Relaxed structures: Pm-3m LaPd3(110) on I23 Bi12SiO20(110)

6 cells of LaPd3(110) on 2 of Bi12SiO20(110), with [1-12] along [001]; the film is strained by −1.7% and −1.7% in the plane and +2.0% along its normal. The learned potential PET-MAD placed the film on the substrate, for up to three pairs of terminations. DFT then relaxed up to 6 Å on each side of the interface, with the rest of the substrate held and the rest of the film rigid, and the same atoms of each slab alone.

The interface (72 Bi, 24 La, 120 O, 72 Pd and 6 Si atoms), relaxed in r2SCAN+rVV10:
294
Lattice="5.814 8.2222 0 -11.6279 8.2222 0 0 0 46.08" pbc="T T F"
Bi -8.158 11.415 6.598
Bi 0.563 11.415 6.598
O -10.034 10.111 6.891
O -1.313 10.111 6.891
O 2.06 4.567 7.197
O -0.847 12.789 7.197
O -6.805 7.924 7.281
O 1.916 7.924 7.281
O -1.049 3.575 7.415
O -3.956 11.798 7.415
Bi -8.961 8.337 7.748
Bi -0.24 8.337 7.748
Bi -2.136 5.397 7.793
Bi -5.043 13.619 7.793
O -3.863 4.258 7.942
O -6.77 12.48 7.942
Bi 0.708 3.273 8.404
O -7.983 10.15 8.388
O 0.738 10.15 8.388
Bi -2.199 11.495 8.404
Bi -6.007 6.467 8.519
Bi 2.714 6.467 8.519
O -3.459 7.287 8.656
O -6.366 15.509 8.656
Bi -5.758 10.012 8.882
Bi 2.963 10.012 8.882
O -8.087 5.914 9.04
O 0.634 5.914 9.04
O -9.971 8.286 9.809
O -1.25 8.286 9.809
O -0.622 1.466 9.918
O -1.805 5.017 9.878
Si -2.925 8.161 9.911
O -3.529 9.688 9.918
O -4.712 13.239 9.878
Si -5.832 16.383 9.911
O -6.33 8.221 9.978
O 2.391 8.221 9.978
O -3.435 2.652 10.751
O -6.342 10.874 10.751
Bi -3.665 4.82 11.047
Bi -0.098 6.056 10.973
Bi -6.572 13.043 11.047
Bi -3.005 14.278 10.973
O -3.322 7.436 11.33
Bi -8.823 10.217 11.28
Bi -0.102 10.217 11.28
O -6.229 15.659 11.33
O 0.613 4.079 11.547
O -2.294 12.301 11.547
O -6.443 6.166 11.795
O 2.278 6.166 11.795
Bi -5.858 8.155 12.09
Bi 2.863 8.155 12.09
Bi -0.752 2.686 12.296
Bi -3.659 10.908 12.296
O -7.989 8.681 12.443
O 0.732 8.681 12.443
O -2.28 4.747 12.632
O -5.187 12.969 12.632
O 1.147 1.623 12.735
O -1.76 9.845 12.735
O -8.094 11.727 12.683
O 0.627 11.727 12.683
Bi -10.707 7.75 13.437
Bi -1.986 7.75 13.437
Bi -6.566 4.822 13.534
Bi 2.155 4.822 13.534
O -4.667 5.734 14.236
O 4.054 5.734 14.236
O -0.579 3.543 14.339
O -3.687 8.611 14.288
O 5.034 8.611 14.288
O -3.486 11.766 14.339
O -6.594 7.695 14.527
O 2.127 7.695 14.527
Bi -3.031 4.297 14.675
Bi -5.938 12.519 14.675
Bi -7.8 9.528 14.881
Bi 0.921 9.528 14.881
O -9.501 8.36 15.201
O -0.78 8.36 15.201
O -2.175 6.062 15.389
O -5.082 14.285 15.389
O 2.357 3.333 15.698
Bi -4.893 7.388 15.699
Bi 3.828 7.388 15.699
O -0.55 11.555 15.698
Bi -0.044 2.27 15.905
Bi -2.951 10.492 15.905
Bi -0.044 6.019 16.021
Bi -2.951 14.242 16.021
O -2.175 1.701 16.184
O -5.082 9.923 16.184
Si -5.814 4.111 17.046
O -4.164 4.111 17.046
O -0.535 4.111 17.046
Si 2.907 4.111 17.046
O -6.364 5.667 17.046
O 2.357 5.667 17.046
O -7.574 9.088 17.046
O 1.147 9.088 17.046
O -7.071 12.333 17.046
O -3.442 12.333 17.046
O -9.3 6.739 17.907
O -0.579 6.739 17.907
Bi -5.938 10.187 18.07
Bi 2.783 10.187 18.07
Bi -9.473 8.937 18.186
Bi -0.752 8.937 18.186
O 2.357 3.333 18.393
Bi -3.031 6.071 18.392
O -0.55 11.555 18.393
Bi -5.938 14.294 18.392
O -5.187 8.193 18.702
O 3.534 8.193 18.702
O -0.579 2.051 18.891
O -3.486 10.273 18.891
Bi -0.044 4.044 19.21
Bi -2.951 12.266 19.21
Bi -6.566 6.797 19.417
Bi 2.155 6.797 19.417
O -2.175 4.57 19.564
O -5.082 12.792 19.564
O -2.28 7.616 19.803
O -8.094 8.858 19.752
O 0.627 8.858 19.752
O -5.187 15.838 19.803
O -4.667 5.734 19.856
O 4.054 5.734 19.856
Bi -4.893 3.639 20.557
Bi -7.8 11.861 20.557
Bi -0.752 0.711 20.655
Bi -3.659 8.933 20.655
O 1.147 1.623 21.356
O 2.127 4.5 21.409
O -1.76 9.845 21.356
O -0.78 12.722 21.409
O -6.393 7.654 21.46
O 2.328 7.654 21.46
O -0.78 3.584 21.648
O -3.687 11.806 21.648
Bi -8.845 8.408 21.795
Bi -0.124 8.408 21.795
Bi -1.986 5.417 22.002
Bi -4.893 13.639 22.002
O -3.738 4.31 22.317
O -6.599 12.485 22.291
O -7.987 10.159 22.519
O 0.699 10.194 22.501
O -6.25 15.801 22.698
Bi 0.948 3.294 22.795
O -3.289 7.397 22.83
Bi -2.012 11.473 22.84
Bi -5.921 6.338 23.014
Bi 2.879 6.359 23.003
Bi -5.857 10.138 23.131
Bi 2.793 10.226 23.107
O 0.787 5.827 23.318
O -7.967 5.822 23.497
O 2.434 8.295 24.004
O -3.526 9.784 24.048
O -1.725 4.891 24.113
Si -11.556 8.239 24.108
O -9.934 8.398 24.094
O -6.164 8.187 24.174
Si -2.941 8.267 24.162
O -4.708 13.155 24.157
O -0.615 1.509 24.346
O -1.274 8.389 24.306
O -3.485 2.675 25.045
O -6.547 10.766 25.026
Bi -3.54 4.846 25.163
Bi -3.218 14.454 25.345
O -6.292 15.483 25.309
Bi 0.3 5.979 25.383
Bi -6.5 13.215 25.353
O -3.502 7.52 25.513
O 2.493 6.188 25.623
O 0.835 3.908 25.681
Bi -8.504 10.1 25.716
Bi -0.615 9.647 25.93
Bi 3.046 8.172 26.051
Bi -0.811 2.821 26.237
Bi -5.553 8.555 26.297
O -7.739 8.277 26.51
O 0.928 8.364 26.457
O -1.929 13.234 26.491
O -2.2 5.081 26.802
O -5.203 13.163 26.965
O -5.278 6.697 27.402
O -1.415 8.381 27.416
O -7.819 11.221 27.477
O 0.411 1.763 27.661
La -3.027 6.867 28.034
La -7.17 5.796 28.411
O 2.398 9.508 28.411
Bi -4.115 3.546 28.751
Bi -3.114 10.261 28.821
La -5.862 12.158 28.802
Bi 3.542 6.333 28.91
La 0.492 8.326 28.936
Pd -1.449 4.388 28.952
La -9.503 10.877 28.976
Pd -5.308 15.412 28.999
Pd -5.617 9.157 29.114
La -1.366 1.326 29.294
Pd 1.034 5.404 29.499
Pd -8.411 8.184 29.579
Pd -0.724 11.1 29.642
Pd -1.167 6.281 30.901
Pd -2.061 8.804 30.897
Pd -0.116 3.353 31.032
Pd -5.104 4.911 30.962
Pd -6.011 7.399 31.009
Pd -10.752 8.956 31.041
Pd -7.11 10.309 30.997
Pd -3.126 11.858 30.981
Pd -7.991 12.853 31.023
Pd -3.964 14.34 30.971
Pd 2.638 7.673 31.115
Pd 1.716 10.245 31.077
La -4.556 9.583 32.208
La -2.613 4.176 32.266
Pd -3.56 6.872 32.296
Pd -5.541 12.317 32.324
La -6.437 15.039 32.265
Pd -1.623 1.384 32.414
Pd -7.449 5.471 32.43
Pd 0.25 8.239 32.423
La 1.237 5.504 32.465
La -8.384 8.188 32.497
Pd -9.414 10.958 32.467
La -0.715 10.971 32.516
Pd -0.219 3.426 33.927
Pd -5.01 4.827 33.913
Pd -1.198 6.181 33.909
Pd -5.949 7.547 33.928
Pd 2.741 7.553 33.93
Pd -10.877 8.903 33.929
Pd -2.175 8.889 33.9
Pd -6.945 10.301 33.918
Pd 1.777 10.295 33.924
Pd -3.159 11.644 33.898
Pd -7.92 13.027 33.902
Pd -4.089 14.366 33.921
La -1.648 1.375 35.447
Pd -2.614 4.116 35.397
La -7.462 5.486 35.447
Pd 1.262 5.487 35.397
La -3.586 6.857 35.447
Pd -8.428 8.227 35.397
La 0.29 8.227 35.447
Pd -4.552 9.598 35.397
La -9.4 10.968 35.447
Pd -0.676 10.968 35.397
La -5.524 12.338 35.447
Pd -6.49 15.079 35.397
Pd -0.205 3.469 36.853
Pd -5.025 4.767 36.856
Pd -1.15 6.137 36.856
Pd 2.727 7.507 36.856
Pd -6.019 7.58 36.853
Pd -10.839 8.878 36.856
Pd -2.143 8.951 36.853
Pd -6.963 10.248 36.856
Pd 1.733 10.321 36.853
Pd -3.087 11.618 36.856
Pd -7.957 13.062 36.853
Pd -4.081 14.432 36.853
Pd -1.646 1.375 38.353
Pd -7.46 5.487 38.353
Pd -3.584 6.857 38.353
Pd 0.292 8.227 38.353
Pd -9.398 10.968 38.353
Pd -5.522 12.338 38.353
La -2.618 4.114 38.561
La 1.258 5.484 38.561
La -8.432 8.225 38.561
La -4.556 9.595 38.561
La -0.68 10.966 38.561
La -6.494 15.077 38.561
Pd -0.163 3.342 39.659
Pd -5.069 4.881 39.665
Pd -1.193 6.252 39.665
Pd -5.977 7.453 39.659
Pd 2.683 7.622 39.665
Pd -2.101 8.823 39.659
Pd -10.883 8.993 39.665
Pd 1.775 10.194 39.659
Pd -7.007 10.363 39.665
Pd -3.131 11.733 39.665
Pd -7.915 12.934 39.659
Pd -4.039 14.305 39.659

The strained slab of Pm-3m LaPd3(110) alone (24 La and 72 Pd atoms), relaxed in r2SCAN+rVV10:
96
Lattice="5.814 8.2222 0 -11.6279 8.2222 0 0 0 24" pbc="T T F"
La -1.678 1.431 6.881
La -7.49 5.538 6.88
La -3.616 6.912 6.88
La 0.262 8.278 6.88
La -9.428 11.019 6.881
La -5.554 12.394 6.88
Pd -2.644 4.167 7.054
Pd 1.232 5.537 7.055
Pd -8.458 8.278 7.054
Pd -4.582 9.649 7.054
Pd -0.706 11.018 7.054
Pd -6.52 15.13 7.054
Pd -0.214 3.461 8.312
Pd -5.074 4.874 8.311
Pd -1.199 6.245 8.311
Pd -6.028 7.572 8.311
Pd 2.678 7.615 8.311
Pd -2.152 8.942 8.311
Pd -10.889 8.985 8.312
Pd 1.724 10.312 8.312
Pd -7.012 10.356 8.311
Pd -3.137 11.726 8.31
Pd -7.966 13.053 8.312
Pd -4.09 14.424 8.312
Pd -1.675 1.425 9.826
Pd -7.489 5.536 9.826
Pd -3.613 6.906 9.826
Pd 0.263 8.277 9.826
Pd -9.427 11.017 9.826
Pd -5.55 12.388 9.826
La -2.644 4.166 9.94
La 1.232 5.537 9.94
La -8.458 8.278 9.94
La -4.582 9.648 9.939
La -0.707 11.018 9.94
La -6.52 15.129 9.94
Pd -0.216 3.468 11.38
Pd -5.071 4.862 11.38
Pd -1.195 6.232 11.38
Pd -6.03 7.579 11.38
Pd 2.681 7.603 11.38
Pd -2.154 8.95 11.38
Pd -10.885 8.973 11.38
Pd -7.009 10.344 11.38
Pd 1.722 10.32 11.379
Pd -3.133 11.714 11.38
Pd -7.968 13.061 11.38
Pd -4.092 14.431 11.38
La -1.675 1.423 12.932
Pd -2.641 4.165 12.882
La -7.489 5.535 12.932
Pd 1.235 5.535 12.882
La -3.613 6.905 12.932
Pd -8.455 8.276 12.882
La 0.263 8.275 12.932
Pd -4.579 9.646 12.882
La -9.427 11.016 12.932
Pd -0.703 11.016 12.882
La -5.551 12.386 12.932
Pd -6.517 15.127 12.882
Pd -0.232 3.518 14.338
Pd -5.052 4.815 14.341
Pd -1.177 6.185 14.341
Pd -6.046 7.629 14.338
Pd 2.699 7.556 14.341
Pd -10.867 8.926 14.341
Pd -2.17 8.999 14.338
Pd -6.99 10.296 14.341
Pd 1.706 10.369 14.338
Pd -3.115 11.667 14.341
Pd -7.984 13.11 14.338
Pd -4.108 14.48 14.338
Pd -1.673 1.424 15.838
Pd -7.487 5.535 15.838
Pd -3.611 6.905 15.838
Pd 0.265 8.275 15.838
Pd -9.425 11.016 15.838
Pd -5.549 12.387 15.838
La -2.645 4.162 16.047
La 1.231 5.533 16.047
La -8.459 8.273 16.047
La -4.583 9.644 16.047
La -0.707 11.014 16.047
La -6.521 15.125 16.047
Pd -0.19 3.39 17.145
Pd -6.004 7.501 17.145
Pd -2.128 8.872 17.145
Pd 1.748 10.242 17.145
Pd -7.942 12.983 17.145
Pd -4.066 14.353 17.145
Pd -5.096 4.93 17.15
Pd -1.22 6.3 17.15
Pd 2.656 7.67 17.15
Pd -10.91 9.041 17.15
Pd -7.034 10.411 17.15
Pd -3.158 11.782 17.15

The interface (72 Bi, 24 La, 120 O, 72 Pd and 6 Si atoms), relaxed in r2SCAN+rVV10:
294
Lattice="5.814 8.2222 0 -11.6279 8.2222 0 0 0 48" pbc="T T F"
Bi -8.158 11.415 7.264
Bi 0.563 11.415 7.264
O -10.034 10.111 7.557
O -1.313 10.111 7.557
O 2.06 4.567 7.863
O -6.805 7.924 7.947
O 1.916 7.924 7.947
O -0.847 12.789 7.863
O -1.049 3.575 8.081
O -3.956 11.798 8.081
Bi -8.961 8.337 8.414
Bi -0.24 8.337 8.414
Bi -2.136 5.397 8.459
Bi -5.043 13.619 8.459
O -3.863 4.258 8.608
O -6.77 12.48 8.608
Bi 0.708 3.273 9.07
O -7.983 10.15 9.054
O 0.738 10.15 9.054
Bi -2.199 11.495 9.07
Bi -6.007 6.467 9.185
Bi 2.714 6.467 9.185
O -3.459 7.287 9.322
O -6.366 15.509 9.322
Bi -5.758 10.012 9.548
Bi 2.963 10.012 9.548
O -8.087 5.914 9.706
O 0.634 5.914 9.706
O -1.805 5.017 10.544
O -9.971 8.286 10.475
O -1.25 8.286 10.475
O -4.712 13.239 10.544
O -0.622 1.466 10.584
O -6.33 8.221 10.644
Si -2.925 8.161 10.577
O 2.391 8.221 10.644
O -3.529 9.688 10.584
Si -5.832 16.383 10.577
O -3.435 2.652 11.417
O -6.342 10.874 11.417
Bi -0.098 6.056 11.639
Bi -3.005 14.278 11.639
Bi -3.665 4.82 11.713
Bi -6.572 13.043 11.713
Bi -8.823 10.217 11.946
Bi -0.102 10.217 11.946
O -3.322 7.436 11.996
O -6.229 15.659 11.996
O 0.613 4.079 12.213
O -2.294 12.301 12.213
O -6.443 6.166 12.461
O 2.278 6.166 12.461
Bi -5.858 8.155 12.756
Bi 2.863 8.155 12.756
Bi -0.752 2.686 12.962
Bi -3.659 10.908 12.962
O -7.989 8.681 13.11
O 0.732 8.681 13.11
O -2.28 4.747 13.298
O -8.094 11.727 13.349
O 0.627 11.727 13.349
O -5.187 12.969 13.298
O 1.147 1.623 13.401
O -1.76 9.845 13.401
Bi -10.707 7.75 14.103
Bi -1.986 7.75 14.103
Bi -6.566 4.822 14.2
Bi 2.155 4.822 14.2
O -4.667 5.734 14.902
O 4.054 5.734 14.902
O -0.579 3.543 15.005
O -3.687 8.611 14.954
O 5.034 8.611 14.954
O -3.486 11.766 15.005
O -6.594 7.695 15.194
O 2.127 7.695 15.194
Bi -3.031 4.297 15.341
Bi -5.938 12.519 15.341
Bi -7.8 9.528 15.547
Bi 0.921 9.528 15.547
O -9.501 8.36 15.867
O -0.78 8.36 15.867
O -2.175 6.062 16.055
O -5.082 14.285 16.055
O 2.357 3.333 16.364
Bi -4.893 7.388 16.365
Bi 3.828 7.388 16.365
O -0.55 11.555 16.364
Bi -0.044 2.27 16.571
Bi -2.951 10.492 16.571
Bi -0.044 6.019 16.687
Bi -2.951 14.242 16.687
O -2.175 1.701 16.85
O -5.082 9.923 16.85
Si -5.814 4.111 17.712
O -4.164 4.111 17.712
O -0.535 4.111 17.712
Si 2.907 4.111 17.712
O -6.364 5.667 17.712
O 2.357 5.667 17.712
O -7.574 9.088 17.712
O 1.147 9.088 17.712
O -7.071 12.333 17.712
O -3.442 12.333 17.712
O -9.3 6.739 18.573
O -0.579 6.739 18.573
Bi -5.938 10.187 18.736
Bi 2.783 10.187 18.736
Bi -9.473 8.937 18.852
Bi -0.752 8.937 18.852
O 2.357 3.333 19.059
Bi -3.031 6.071 19.058
O -0.55 11.555 19.059
Bi -5.938 14.294 19.058
O -5.187 8.193 19.368
O 3.534 8.193 19.368
O -0.579 2.051 19.557
O -3.486 10.273 19.557
Bi -0.044 4.044 19.877
Bi -2.951 12.266 19.877
Bi -6.566 6.797 20.083
Bi 2.155 6.797 20.083
O -2.175 4.57 20.23
O -5.082 12.792 20.23
O -8.094 8.858 20.418
O 0.627 8.858 20.418
O -4.667 5.734 20.522
O 4.054 5.734 20.522
O -2.28 7.616 20.469
O -5.187 15.838 20.469
Bi -4.893 3.639 21.223
Bi -7.8 11.861 21.223
Bi -0.752 0.711 21.321
Bi -3.659 8.933 21.321
O 1.147 1.623 22.022
O -1.76 9.845 22.022
O 2.127 4.5 22.075
O -6.393 7.654 22.126
O 2.328 7.654 22.126
O -0.78 12.722 22.075
O -0.78 3.584 22.314
O -3.687 11.806 22.314
Bi -8.845 8.408 22.461
Bi -0.124 8.408 22.461
Bi -1.986 5.417 22.668
Bi -4.893 13.639 22.668
O -3.688 4.239 22.945
O -6.601 12.503 22.997
O -7.974 10.141 23.248
O 0.688 10.204 23.152
O -3.349 7.416 23.33
O 5.154 7.442 23.401
Bi 0.94 3.285 23.477
Bi -1.984 11.475 23.486
Bi -5.846 6.369 23.724
Bi 2.769 6.42 23.737
O 0.594 5.827 23.943
Bi -5.797 10.143 23.86
Bi 2.672 10.317 23.93
O -7.981 5.862 23.968
O -10.051 7.961 24.738
Si -2.83 8.174 24.686
O -3.352 9.709 24.694
O -1.172 8.109 24.769
O -4.647 13.24 24.844
Si -5.875 16.324 24.766
O -0.421 1.495 24.872
O -1.896 4.868 24.931
O -6.2 8.262 24.883
O 2.254 8.281 24.858
O 1.864 10.952 25.748
Bi -0.365 6.135 25.773
O -6.192 10.915 25.772
Bi -3.15 14.429 25.761
O -3.315 7.321 25.994
Bi -6.578 13.08 26.011
O 5.092 7.393 26.075
O 0.463 3.865 26.426
O -5.978 6.106 26.369
O 2.074 6.126 26.44
Bi -8.315 9.708 26.454
Bi -0.453 10.1 26.635
Bi -3.448 4.587 26.675
O -2.223 12.353 26.673
Bi -5.155 8.003 26.966
Bi 2.797 8.048 26.991
Bi -0.418 2.026 27.086
O -8.234 11.714 27.213
O -10.148 9.433 27.606
O -5.048 13.31 27.564
O 0.872 8.883 27.754
Bi -3.913 11.425 27.764
O 0.41 11.744 27.876
Bi 1.722 4.634 28.011
O -7.354 8.544 27.967
O -2.184 3.616 28.1
Bi -6.742 5.169 28.192
O -1.585 9.845 28.523
Pd -7.138 12.633 29.126
Pd -4.554 6.548 29.385
Pd 3.943 7.148 29.361
Pd 0.102 6.512 29.506
Pd 1.386 2.24 29.555
La 0.579 10.312 29.822
La -5.046 14.512 29.752
Pd -2.78 12.477 30.074
La -1.404 3.724 30.208
La -7.095 8.085 30.191
La -2.958 9.153 30.222
Pd -5.146 11.275 30.288
Pd -0.557 0.881 30.666
Pd -2.256 6.423 30.75
Pd 1.858 8.059 30.783
Pd -7.868 10.638 30.824
Pd -6.143 4.99 30.903
La 2.498 5.159 30.965
Pd -9.583 8.564 31.808
Pd -3.717 4.375 32.011
Pd -0.698 8.477 31.959
Pd 1.063 3.031 32.138
Pd -4.67 7.13 32.099
Pd 3.067 10.038 32.139
Pd -1.604 11.077 32.114
Pd -6.559 12.749 32.149
Pd -2.755 14.256 32.088
Pd 0.099 5.746 32.21
Pd 4.15 7.132 32.204
Pd -5.58 9.663 32.289
La -4.116 11.968 33.356
Pd -3.145 9.207 33.526
Pd 0.702 10.567 33.523
Pd -5.07 14.711 33.503
La -0.295 0.974 33.593
Pd -1.306 3.731 33.578
La -2.272 6.472 33.636
Pd -7.118 7.802 33.593
La -8.036 10.518 33.648
La -6.118 5.069 33.679
Pd 2.602 5.085 33.728
La 1.642 7.888 33.655
Pd 1.157 3.033 35.114
Pd -3.688 4.403 35.114
Pd 0.188 5.773 35.114
Pd -4.657 7.144 35.114
Pd 4.064 7.144 35.114
Pd -9.502 8.514 35.114
Pd -0.781 8.514 35.114
Pd -5.626 9.884 35.114
Pd 3.095 9.884 35.114
Pd -1.75 11.255 35.114
Pd -6.595 12.625 35.114
Pd -2.719 13.996 35.114
La -1.265 3.716 36.584
La 2.611 5.086 36.584
La -7.079 7.827 36.584
La -3.203 9.197 36.584
La 0.673 10.568 36.584
La -5.141 14.679 36.584
Pd -0.299 0.987 36.665
Pd -6.112 5.098 36.665
Pd -2.237 6.468 36.665
Pd 1.639 7.839 36.665
Pd -8.05 10.579 36.665
Pd -4.175 11.95 36.665
Pd 1.179 2.973 38.14
Pd -3.702 4.447 38.079
Pd 0.174 5.817 38.079
Pd -4.635 7.084 38.14
Pd 4.05 7.187 38.079
Pd -0.759 8.454 38.14
Pd -9.516 8.558 38.079
Pd 3.117 9.825 38.14
Pd -5.64 9.928 38.079
Pd -1.764 11.298 38.079
Pd -6.573 12.566 38.14
Pd -2.697 13.936 38.14
Pd -1.24 3.644 39.43
Pd 2.636 5.014 39.43
Pd -7.054 7.755 39.43
Pd -3.178 9.125 39.43
Pd 0.698 10.496 39.43
Pd -5.116 14.607 39.43
La -0.299 0.987 39.829
La -6.113 5.098 39.829
La -2.237 6.469 39.829
La 1.639 7.839 39.829
La -8.051 10.58 39.829
La -4.175 11.95 39.829
Pd -3.536 3.963 40.754
Pd 0.34 5.334 40.754
Pd 4.216 6.704 40.754
Pd -9.35 8.075 40.754
Pd -5.474 9.445 40.754
Pd -1.598 10.815 40.754

The strained slab of Pm-3m LaPd3(110) alone (24 La and 72 Pd atoms), relaxed in r2SCAN+rVV10:
96
Lattice="5.814 8.2222 0 -11.6279 8.2222 0 0 0 25.6" pbc="T T F"
Pd 4.425 7.093 7.016
Pd -7.021 12.605 6.991
Pd 1.434 2.52 7.479
Pd -4.465 6.674 7.452
Pd -2.806 12.421 8.037
Pd 0.322 7.427 8.057
Pd 2.661 8.677 8.106
Pd -5.141 11.195 8.148
La 2.43 5.267 8.281
La -6.976 7.887 8.316
La -4.997 14.47 8.29
La -1.222 3.674 8.355
La -3.209 9.213 8.351
La 0.675 10.549 8.386
Pd -0.415 0.953 8.581
Pd -2.111 6.439 8.643
Pd -7.812 10.514 8.591
Pd -6.145 5.019 8.656
Pd -9.485 8.547 9.795
Pd -3.668 4.431 9.869
Pd 4.137 7.106 9.959
Pd -6.651 12.675 9.98
Pd 1.162 3.06 10.067
Pd 0.181 5.667 10.091
Pd -4.633 7.133 10.079
Pd -0.848 8.592 10.103
Pd -1.663 11.177 10.079
Pd -2.682 14.158 10.056
Pd -5.616 9.686 10.201
Pd 3.128 10.111 10.196
Pd 2.629 5.126 11.446
La 1.677 7.846 11.37
La -4.161 11.947 11.367
Pd -5.106 14.677 11.418
La -0.253 0.953 11.522
Pd -1.226 3.744 11.514
Pd -7.119 7.82 11.495
Pd -3.192 9.212 11.49
La -8.049 10.582 11.53
Pd 0.705 10.588 11.475
La -6.086 5.092 11.562
La -2.223 6.456 11.569
Pd 1.175 3.038 13.009
Pd -3.671 4.408 13.009
Pd 0.205 5.779 13.009
Pd -4.639 7.149 13.009
Pd 4.082 7.149 13.009
Pd -9.484 8.519 13.009
Pd -0.764 8.519 13.009
Pd -5.608 9.89 13.009
Pd 3.112 9.89 13.009
Pd -1.732 11.26 13.009
Pd -6.577 12.63 13.009
Pd -2.701 14.001 13.009
La -1.248 3.721 14.48
La 2.628 5.091 14.48
La -7.062 7.832 14.48
La -3.186 9.203 14.48
La 0.69 10.573 14.48
La -5.124 14.684 14.48
Pd -0.281 0.992 14.561
Pd -6.095 5.103 14.561
Pd -2.219 6.474 14.561
Pd 1.657 7.844 14.561
Pd -8.033 10.585 14.561
Pd -4.157 11.955 14.561
Pd 1.196 2.978 16.036
Pd -3.684 4.452 15.975
Pd 0.191 5.822 15.975
Pd -4.618 7.089 16.036
Pd 4.067 7.192 15.975
Pd -0.742 8.46 16.036
Pd -9.498 8.563 15.975
Pd 3.134 9.83 16.036
Pd -5.622 9.933 15.975
Pd -1.747 11.304 15.975
Pd -6.556 12.571 16.036
Pd -2.68 13.941 16.036
Pd -1.223 3.649 17.326
Pd 2.653 5.019 17.326
Pd -7.037 7.76 17.326
Pd -3.161 9.131 17.326
Pd 0.715 10.501 17.326
Pd -5.099 14.612 17.326
La -0.282 0.993 17.725
La -6.095 5.104 17.725
La -2.22 6.474 17.725
La 1.656 7.844 17.725
La -8.034 10.585 17.725
La -4.158 11.955 17.725
Pd -3.519 3.969 18.649
Pd 0.357 5.339 18.649
Pd 4.233 6.709 18.649
Pd -9.333 8.08 18.649
Pd -5.457 9.45 18.649
Pd -1.581 10.82 18.649
